Relaxed crystal structures

LiCoSi2O6 (C2/c), relaxed in r2SCAN:
{"group": "C2/c", "cell": {"a": 9.412, "b": 8.404, "c": 5.224, "beta": 110.66}, "sites": [["Li", "4e", 0, 0.2629, 0.25], ["Co", "4e", 0, 0.9152, 0.25], ["Si", "8f", 0.2985, 0.0941, 0.2537], ["O", "8f", 0.111, 0.0854, 0.1398], ["O", "8f", 0.3674, 0.269, 0.3204], ["O", "8f", 0.3594, 0.9974, 0.0459]]}

LiSi2BO6 (I-42d), relaxed in r2SCAN:
{"group": "I-42d", "cell": {"a": 4.381, "c": 21.773}, "sites": [["B", "4a", 0, 0, 0], ["Li", "4b", 0, 0, 0.5], ["Si", "8c", 0, 0, 0.3302], ["O", "16e", 0.2394, 0.1537, 0.0372], ["O", "8d", 0.655, 0.25, 0.125]]}

MgZnSi2O6 (R3), relaxed in r2SCAN:
{"group": "R3", "cell": {"a": 4.738, "c": 13.679}, "sites": [["Mg", "3a", 0, 0, 0.3597], ["Zn", "3a", 0, 0, 0.6314], ["Si", "3a", 0, 0, 0.1585], ["Si", "3a", 0, 0, 0.8402], ["O", "9b", 0.3232, 0.0418, 0.241], ["O", "9b", 0.6766, 0.9665, 0.7624]]}

MgZnSi2O6 (R3), relaxed in r2SCAN:
{"group": "R3", "cell": {"a": 4.838, "c": 12.396}, "sites": [["Mg", "3a", 0, 0, 0.286], ["Zn", "3a", 0, 0, 0.7734], ["Si", "3a", 0, 0, 0.0026], ["Si", "3a", 0, 0, 0.5071], ["O", "9b", 0.0708, 0.3403, 0.0795], ["O", "9b", 0.6621, 0.9312, 0.5808]]}

LiIrSi2O6 (C2/c), relaxed in r2SCAN:
{"group": "C2/c", "cell": {"a": 9.594, "b": 8.79, "c": 5.385, "beta": 111.01}, "sites": [["Li", "4e", 0, 0.2461, 0.25], ["Ir", "4e", 0, 0.9075, 0.25], ["Si", "8f", 0.3039, 0.0875, 0.2681], ["O", "8f", 0.1186, 0.0839, 0.153], ["O", "8f", 0.3731, 0.2526, 0.3561], ["O", "8f", 0.3567, 0.0152, 0.0384]]}
